Relaxed structures: SrPbZr3O8

In SrPbZr3O8, every Pb atom was replaced by Ca or Ba. Each began in the structure of SrPbZr3O8, and the atoms and the lattice relaxed within its symmetry.

SrPbZr3O8 (Cm), relaxed in r2SCAN+rVV10:
{"group": "Cm", "cell": {"a": 11.946, "b": 6.524, "c": 5.513, "beta": 110.77}, "sites": [["O", "2a", 0.092, 0, 0.4002], ["O", "2a", 0.1036, 0.5, 0.453], ["O", "2a", 0.3981, 0, 0.5449], ["O", "2a", 0.4039, 0.5, 0.5905], ["O", "4b", 0.097, 0.2239, 0.8938], ["O", "4b", 0.3947, 0.281, 0.1081], ["Pb", "2a", 0.2932, 0, 0.8473], ["Sr", "2a", 0.2211, 0.5, 0.1613], ["Zr", "2a", 0.4988, 0.5, 0.9948], ["Zr", "4b", 0.0029, 0.2613, 0.5022]]}

SrCaZr3O8 (Cm), relaxed in PBEsol:
{"group": "Cm", "cell": {"a": 11.466, "b": 6.521, "c": 5.431, "beta": 110.95}, "sites": [["Ca", "2a", 0.2775, 0, 0.8428], ["O", "2a", 0.0994, 0, 0.4104], ["O", "2a", 0.1034, 0.5, 0.4534], ["O", "2a", 0.3962, 0, 0.5693], ["O", "2a", 0.3999, 0.5, 0.5893], ["O", "4b", 0.1103, 0.2102, 0.8898], ["O", "4b", 0.3941, 0.2756, 0.101], ["Sr", "2a", 0.2171, 0.5, 0.1496], ["Zr", "2a", 0.0008, 0, 0.0015], ["Zr", "4b", 0.4984, 0.2368, 0.501]]}

SrCaZr3O8 (Cm), relaxed in r2SCAN:
{"group": "Cm", "cell": {"a": 11.547, "b": 6.555, "c": 5.46, "beta": 111.0}, "sites": [["Ca", "2a", 0.2778, 0, 0.8422], ["O", "2a", 0.0989, 0, 0.41], ["O", "2a", 0.1033, 0.5, 0.4551], ["O", "2a", 0.3964, 0, 0.568], ["O", "2a", 0.4004, 0.5, 0.5896], ["O", "4b", 0.1095, 0.2101, 0.8893], ["O", "4b", 0.3949, 0.2755, 0.1016], ["Sr", "2a", 0.2169, 0.5, 0.1501], ["Zr", "2a", 0.0008, 0, 0.0013], ["Zr", "4b", 0.4985, 0.2366, 0.501]]}

SrCaZr3O8 (Cm), relaxed in r2SCAN+rVV10:
{"group": "Cm", "cell": {"a": 11.488, "b": 6.542, "c": 5.448, "beta": 111.1}, "sites": [["Ca", "2a", 0.2778, 0, 0.8422], ["O", "2a", 0.0995, 0, 0.4108], ["O", "2a", 0.1043, 0.5, 0.4569], ["O", "2a", 0.3956, 0, 0.5672], ["O", "2a", 0.3998, 0.5, 0.5887], ["O", "4b", 0.1099, 0.21, 0.8899], ["O", "4b", 0.3945, 0.2751, 0.1007], ["Sr", "2a", 0.2165, 0.5, 0.1497], ["Zr", "2a", 0.0007, 0, 0.0013], ["Zr", "4b", 0.4984, 0.2366, 0.501]]}

BaSrZr3O8 (Cm), relaxed in PBEsol (doubtful: two programs disagree under PBEsol):
{"group": "Cm", "cell": {"a": 12.051, "b": 6.578, "c": 5.501, "beta": 110.66}, "sites": [["Ba", "2a", 0.2841, 0, 0.8433], ["O", "2a", 0.0946, 0, 0.4051], ["O", "2a", 0.1031, 0.5, 0.4515], ["O", "2a", 0.3978, 0, 0.5253], ["O", "2a", 0.4054, 0.5, 0.5947], ["O", "4b", 0.0985, 0.2226, 0.8937], ["O", "4b", 0.3968, 0.2921, 0.116], ["Sr", "2a", 0.2221, 0.5, 0.1645], ["Zr", "2a", 0.4992, 0.5, 0.9981], ["Zr", "4b", 0.0016, 0.2622, 0.499]]}

BaSrZr3O8 (Cm), relaxed in r2SCAN (doubtful: two programs disagree under PBEsol):
{"group": "Cm", "cell": {"a": 12.159, "b": 6.615, "c": 5.533, "beta": 110.7}, "sites": [["Ba", "2a", 0.2845, 0, 0.8427], ["O", "2a", 0.0939, 0, 0.4046], ["O", "2a", 0.1029, 0.5, 0.4532], ["O", "2a", 0.3982, 0, 0.5231], ["O", "2a", 0.4059, 0.5, 0.5954], ["O", "4b", 0.0973, 0.2228, 0.8929], ["O", "4b", 0.3979, 0.2923, 0.1169], ["Sr", "2a", 0.2218, 0.5, 0.165], ["Zr", "2a", 0.4991, 0.5, 0.9983], ["Zr", "4b", 0.0016, 0.2624, 0.499]]}

BaSrZr3O8 (Cm), relaxed in r2SCAN+rVV10:
{"group": "Cm", "cell": {"a": 12.089, "b": 6.599, "c": 5.522, "beta": 110.75}, "sites": [["Ba", "2a", 0.2848, 0, 0.843], ["O", "2a", 0.0945, 0, 0.4052], ["O", "2a", 0.1038, 0.5, 0.4546], ["O", "2a", 0.397, 0, 0.5205], ["O", "2a", 0.4054, 0.5, 0.5949], ["O", "4b", 0.0976, 0.2233, 0.8936], ["O", "4b", 0.3975, 0.2924, 0.1165], ["Sr", "2a", 0.2218, 0.5, 0.1651], ["Zr", "2a", 0.4992, 0.5, 0.9984], ["Zr", "4b", 0.0017, 0.2623, 0.499]]}
